Relaxed surfaces of Mn3B4Zn (Pmmm)

Miller indices refer to the conventional cell with roughly a = 2.9 Å, b = 2.9 Å, c = 8.1 Å. A slab's termination, or an adsorbate's site, needn't be the most stable one. Unless it was free, the lattice is the bulk crystal's, which may come from another functional.

A (001) slab (16 B, 12 Mn and 4 Zn atoms), relaxed in PBEsol with the first 12 atoms held:
32
Lattice="2.9295 0 0 0 5.6074 0 0 0 28.9069" pbc="T T F"
B 1.465 0 12.082
B 1.465 2.804 12.082
B 0 0 13.019
B 0 2.804 13.019
Mn 1.465 1.402 13.632
Mn 1.465 4.206 13.632
Zn 0 0 15.275
Zn 0 2.804 15.275
Mn 1.465 1.402 16.918
Mn 1.465 4.206 16.918
B 0 0 17.53
B 0 2.804 17.53
Zn 0 0 7.156
Zn 0 2.804 7.156
Mn 1.465 1.402 8.744
Mn 1.465 4.206 8.744
B 0 0 9.417
B 0 2.804 9.417
B 1.465 0 10.33
B 1.465 2.804 10.33
Mn 0 1.402 11.207
Mn 0 4.206 11.207
B 1.465 0 18.472
B 1.465 2.804 18.472
Mn 0 1.402 19.326
Mn 0 4.206 19.326
B 1.465 0 20.223
B 1.465 2.804 20.223
B 0 0 21.199
B 0 2.804 21.199
Mn 1.465 1.402 21.754
Mn 1.465 4.206 21.754

A (001) slab (32 B, 24 Mn and 8 Zn atoms, net moment 0.4 μB), relaxed in PBEsol:
64
Lattice="2.9295 0 0 0 11.2149 0 0 0 30.5497" pbc="T T F"
Zn 0 0 7.19
Zn 0 2.804 7.19
Mn 1.465 1.402 8.8
Mn 1.465 4.184 8.809
Mn 1.465 7.009 8.819
Mn 1.465 9.835 8.809
B 0 5.605 9.309
B 0 8.413 9.309
B 0 2.81 9.425
B 0 11.209 9.425
B 1.465 2.81 10.348
B 1.465 5.61 10.308
B 1.465 8.408 10.308
B 1.465 11.209 10.348
Mn 0 1.402 11.21
Mn 0 4.203 11.21
Mn 0 7.009 11.21
Mn 0 9.815 11.21
B 1.465 0.002 12.091
B 1.465 2.802 12.091
B 1.465 5.608 12.067
B 1.465 8.411 12.067
B 0 2.807 13.026
B 0 5.612 13.009
B 0 8.407 13.009
B 0 11.212 13.026
Mn 1.465 1.402 13.641
Mn 1.465 4.211 13.632
Mn 1.465 7.009 13.627
Mn 1.465 9.808 13.632
Zn 0 -0.001 15.279
Zn 0 2.804 15.279
Zn 0 5.607 15.271
Zn 0 8.412 15.271
Mn 1.465 1.402 16.923
Mn 1.465 4.2 16.918
Mn 1.465 7.009 16.909
Mn 1.465 9.818 16.918
B 0 0.004 17.541
B 0 2.8 17.541
B 0 5.604 17.523
B 0 8.414 17.523
B 1.465 0 18.482
B 1.465 2.804 18.482
B 1.465 5.609 18.459
B 1.465 8.409 18.459
Mn 0 1.402 19.339
Mn 0 4.208 19.34
Mn 0 7.009 19.34
Mn 0 9.811 19.34
B 1.465 0.003 20.241
B 1.465 2.801 20.241
B 1.465 5.602 20.202
B 1.465 8.417 20.202
B 0 5.602 21.125
B 0 8.417 21.125
B 0 2.806 21.24
B 0 11.213 21.24
Mn 1.465 1.402 21.731
Mn 1.465 4.227 21.74
Mn 1.465 7.009 21.75
Mn 1.465 9.791 21.74
Zn 0 5.607 23.359
Zn 0 8.412 23.359

A (111) slab (48 B, 36 Mn and 12 Zn atoms), relaxed in PBEsol:
96
Lattice="8.11 0 0 2.1164 8.3833 0 0 0 25.1976" pbc="T T F"
B 1.884 5.296 7.193
B 5.939 5.296 7.193
Mn 3.815 5.813 7.404
Mn 7.87 5.813 7.404
B 0.813 2.391 7.496
B 4.868 2.391 7.496
Zn 5.843 7.459 7.601
Zn 9.898 7.459 7.601
B 4.857 4.066 7.669
B 8.912 4.066 7.669
Mn 2.839 3.23 7.869
Mn 6.894 3.23 7.869
B 3.738 1.224 8.008
B 7.793 1.224 8.008
Mn 1.704 0.731 8.166
Mn 5.759 0.731 8.166
B 3.865 4.697 9.102
B 7.92 4.697 9.102
Mn 1.797 5.264 9.282
Mn 5.852 5.264 9.282
B 2.813 1.872 9.425
B 6.868 1.872 9.425
Mn 0.791 2.732 9.717
Mn 4.846 2.732 9.717
Zn 3.838 6.926 9.68
Zn 7.893 6.926 9.68
B 2.804 3.559 9.875
B 6.859 3.559 9.875
Mn 3.774 0.182 10.046
Mn 7.829 0.182 10.046
B 1.74 0.723 10.188
B 5.795 0.723 10.188
B 1.756 4.229 11.09
B 5.811 4.229 11.09
Mn 3.787 4.8 11.214
Mn 7.842 4.8 11.214
B 0.703 1.391 11.41
B 4.758 1.391 11.41
Mn 2.749 2.23 11.626
Mn 6.804 2.23 11.626
Zn 1.755 6.428 11.613
Zn 5.81 6.428 11.613
B 4.759 3.078 11.844
B 8.814 3.078 11.844
Mn 3.779 8.037 12.012
Mn 7.834 8.037 12.012
B 3.693 0.225 12.144
B 7.748 0.225 12.144
B 3.705 3.754 13.053
B 7.76 3.754 13.053
Mn 1.68 4.325 13.186
Mn 5.735 4.325 13.186
B 2.639 0.901 13.354
B 6.694 0.901 13.354
Mn 0.595 1.748 13.572
Mn 4.65 1.748 13.572
Zn 3.705 5.934 13.585
Zn 7.76 5.934 13.585
B 2.64 2.587 13.787
B 6.695 2.587 13.787
Mn 5.728 7.562 13.983
Mn 9.783 7.562 13.983
B 3.703 8.133 14.108
B 7.758 8.133 14.108
B 1.604 3.256 15.01
B 5.659 3.256 15.01
Mn 3.625 3.797 15.152
Mn 7.68 3.797 15.152
B 0.54 0.419 15.323
B 4.595 0.419 15.323
Mn 2.552 1.246 15.481
Mn 6.607 1.246 15.481
Zn 1.622 5.436 15.518
Zn 5.677 5.436 15.518
B 4.585 2.106 15.773
B 8.64 2.106 15.773
Mn 3.663 7.098 15.915
Mn 7.718 7.098 15.915
B 5.65 7.665 16.095
B 9.705 7.665 16.095
Mn 1.639 3.248 17.031
Mn 5.694 3.248 17.031
B 3.66 2.755 17.19
B 7.715 2.755 17.19
Mn 0.504 0.748 17.329
Mn 4.559 0.748 17.329
B 4.658 8.296 17.529
B 8.713 8.296 17.529
Zn 3.672 4.903 17.596
Zn 7.727 4.903 17.596
B 2.531 1.588 17.701
B 6.586 1.588 17.701
Mn 5.7 6.549 17.794
Mn 9.755 6.549 17.794
B 3.576 7.066 18.005
B 7.631 7.066 18.005

A (013) slab (48 B, 36 Mn and 12 Zn atoms), relaxed in PBEsol:
96
Lattice="2.9295 0 0 0 23.4029 0 0 0 24.718" pbc="T T F"
B 0 0.293 7.244
B 1.465 8.349 7.177
B 0 11.995 7.244
B 1.465 20.05 7.177
Mn 1.465 6.192 7.33
Mn 1.465 17.893 7.33
Zn 0 3.99 7.41
Zn 0 15.691 7.41
B 0 7.676 7.542
B 1.465 11.298 7.524
B 0 19.377 7.542
B 1.465 22.999 7.524
Mn 0 9.848 7.728
Mn 0 21.549 7.728
Mn 1.465 1.656 7.778
Mn 1.465 13.357 7.778
B 0 2.42 9.095
B 1.465 10.277 9.133
B 0 14.121 9.095
B 1.465 21.979 9.133
Mn 1.465 8.184 9.248
Mn 1.465 19.886 9.248
Zn 0 6.052 9.429
Zn 0 17.753 9.429
Mn 0 0.18 9.526
Mn 0 11.881 9.526
Mn 1.465 3.862 9.617
Mn 1.465 15.563 9.617
B 1.465 1.78 9.795
B 0 9.587 9.798
B 1.465 13.481 9.795
B 0 21.289 9.798
B 0 4.45 11.036
B 0 16.152 11.036
B 1.465 0.595 11.068
B 1.465 12.296 11.068
Mn 1.465 10.241 11.189
Mn 1.465 21.942 11.189
Mn 0 2.209 11.412
Zn 0 8.063 11.387
Mn 0 13.91 11.412
Zn 0 19.764 11.387
Mn 1.465 5.894 11.557
Mn 1.465 17.595 11.557
B 1.465 3.815 11.717
B 1.465 15.516 11.717
B 0 11.652 11.752
B 0 23.354 11.752
B 1.465 2.622 13.001
B 0 6.486 12.966
B 1.465 14.324 13.001
B 0 18.187 12.966
Mn 1.465 0.543 13.161
Mn 1.465 12.244 13.161
Mn 0 4.228 13.306
Zn 0 10.075 13.331
Mn 0 15.929 13.306
Zn 0 21.777 13.331
Mn 1.465 7.898 13.529
Mn 1.465 19.599 13.529
B 1.465 5.842 13.65
B 1.465 17.543 13.65
B 0 1.986 13.682
B 0 13.688 13.682
B 1.465 4.657 14.923
B 0 8.551 14.92
B 1.465 16.359 14.923
B 0 20.252 14.92
Mn 1.465 2.575 15.101
Mn 1.465 14.276 15.101
Mn 0 6.257 15.192
Mn 0 17.958 15.192
Zn 0 0.385 15.289
Zn 0 12.086 15.289
Mn 1.465 9.954 15.47
Mn 1.465 21.655 15.47
B 0 4.017 15.623
B 1.465 7.861 15.585
B 0 15.718 15.623
B 1.465 19.562 15.585
Mn 1.465 4.781 16.94
Mn 1.465 16.482 16.94
Mn 0 8.29 16.99
Mn 0 19.992 16.99
B 1.465 6.84 17.194
B 0 10.462 17.176
B 1.465 18.542 17.194
B 0 22.164 17.176
Zn 0 2.447 17.308
Zn 0 14.149 17.308
Mn 1.465 0.245 17.388
Mn 1.465 11.946 17.388
B 0 6.144 17.474
B 1.465 9.789 17.542
B 0 17.845 17.474
B 1.465 21.491 17.542
